Relaxed structures: Pnma YCrO3(100) on F-43m InP(110)

2 cells of YCrO3(100) on 3 of InP(110), with [010] along [1-1-2]; the film is strained by −2.5% and −4.2% in the plane and +3.3% along its normal. The learned potential PET-MAD placed the film on the substrate, for up to three pairs of terminations. DFT then relaxed up to 6 Å on each side of the interface, with the rest of the substrate held and the rest of the film rigid, and the same atoms of each slab alone.

The strained slab of Pnma YCrO3(100) alone (28 Cr, 84 O and 28 Y atoms), relaxed in r2SCAN+rVV10:
140
Lattice="4.162 5.886 0 -8.3241 5.886 0 0 0 32" pbc="T T F"
O -0.612 3.037 6.54
O -4.775 5.981 6.541
O 1.651 6.237 6.54
O -2.513 9.181 6.54
O -3.376 2.975 7.107
Y 1.172 4.176 7.13
O -7.542 5.922 7.101
Y -2.988 7.117 7.135
Cr -1.875 4.007 7.534
Cr -6.04 6.95 7.534
Cr 0.315 7.104 7.535
Cr -3.848 10.05 7.534
O -0.597 5.427 7.567
O -4.756 8.368 7.587
Y -0.903 1.228 7.788
Y -5.064 4.17 7.787
O 1.156 2.426 8.616
O 2.815 4.774 8.616
O -3.004 5.369 8.617
O -1.346 7.715 8.618
O -1.386 3.334 9.23
O -5.549 6.276 9.23
O 1.112 6.867 9.231
O -3.049 9.811 9.23
Y -1.015 5.721 9.867
Y -5.177 8.664 9.864
O -0.444 0.903 10.057
O -4.606 3.846 10.056
Cr 0.139 2.684 10.302
Cr -4.024 5.628 10.301
Cr 2.233 5.645 10.303
Cr -1.93 8.588 10.303
O 0.728 4.489 10.492
O -3.435 7.432 10.491
Y -2.907 2.643 10.774
Y -7.068 5.586 10.774
O -2.511 5.026 11.434
O -0.86 7.361 11.435
O -6.673 7.968 11.434
O -5.022 10.304 11.435
O -0.865 2.948 12.035
O -5.027 5.891 12.035
O 1.653 6.508 12.035
O -2.509 9.451 12.035
Y 1.27 4.099 12.698
Y -2.892 7.042 12.698
O -3.426 3.006 12.94
O -7.589 5.949 12.94
Cr -1.942 4.166 13.146
Cr -6.104 7.109 13.146
Cr 0.139 7.11 13.147
Cr -4.023 10.053 13.147
O -0.459 5.327 13.352
O -4.621 8.271 13.352
Y -0.992 1.292 13.593
Y -5.154 4.235 13.593
O 1.141 2.445 14.255
O 2.786 4.768 14.258
O -3.021 5.388 14.255
O -1.376 7.711 14.258
O -1.377 3.295 14.888
O -5.539 6.238 14.888
O 1.142 6.859 14.889
O -3.02 9.802 14.889
Y -0.993 5.707 15.553
Y -5.155 8.65 15.553
O -0.459 0.914 15.794
O -4.621 3.857 15.794
Cr 0.139 2.696 15.998
Cr -4.023 5.639 15.998
Cr 2.219 5.639 15.999
Cr -1.943 8.582 15.999
O 0.735 4.479 16.206
O -3.427 7.422 16.206
Y -2.893 2.627 16.447
Y -7.055 5.57 16.447
O -2.51 5.039 17.111
O -0.864 7.362 17.109
O -6.672 7.982 17.111
O -5.026 10.305 17.109
O -0.865 2.948 17.743
O -5.027 5.891 17.743
O 1.653 6.508 17.742
O -2.509 9.451 17.742
Y 1.27 4.099 18.406
Y -2.892 7.042 18.406
O -3.426 3.006 18.648
O -7.589 5.949 18.648
Cr -1.942 4.166 18.854
Cr -6.104 7.109 18.854
Cr 0.139 7.11 18.855
Cr -4.023 10.053 18.855
O -0.459 5.327 19.06
O -4.621 8.271 19.06
Y -0.992 1.292 19.301
Y -5.154 4.235 19.301
O 1.141 2.445 19.963
O 2.786 4.768 19.965
O -3.021 5.388 19.963
O -1.376 7.711 19.965
O -1.38 3.294 20.586
O -5.542 6.237 20.586
O 1.149 6.871 20.586
O -3.013 9.814 20.586
Y -0.99 5.699 21.258
Y -5.152 8.642 21.258
O -0.455 0.906 21.524
O -4.617 3.849 21.524
Cr 0.132 2.703 21.727
Cr -4.03 5.646 21.727
Cr 2.21 5.641 21.724
Cr -1.952 8.584 21.724
O 0.743 4.475 21.936
O -3.419 7.418 21.936
Y -2.859 2.606 22.158
Y -7.021 5.549 22.158
O -2.524 4.97 22.783
O -0.816 7.388 22.785
O -6.686 7.913 22.783
O -4.978 10.331 22.785
O -0.912 2.974 23.408
O -5.074 5.917 23.408
O 1.605 6.534 23.409
O -2.557 9.477 23.409
Y 1.189 4.163 24.226
Y -2.973 7.106 24.226
Cr -2.014 4.315 24.541
Cr -0.023 7.129 24.542
Cr -6.176 7.258 24.541
Cr -4.185 10.072 24.542
O -0.49 5.347 24.922
O -4.653 8.29 24.922
Y -1.032 1.318 25.015
O -2.931 2.66 25.006
Y -5.194 4.261 25.015
O -7.093 5.603 25.006
O 0.839 2.357 25.44
O 2.775 5.092 25.442
O -3.323 5.3 25.44
O -1.387 8.035 25.442
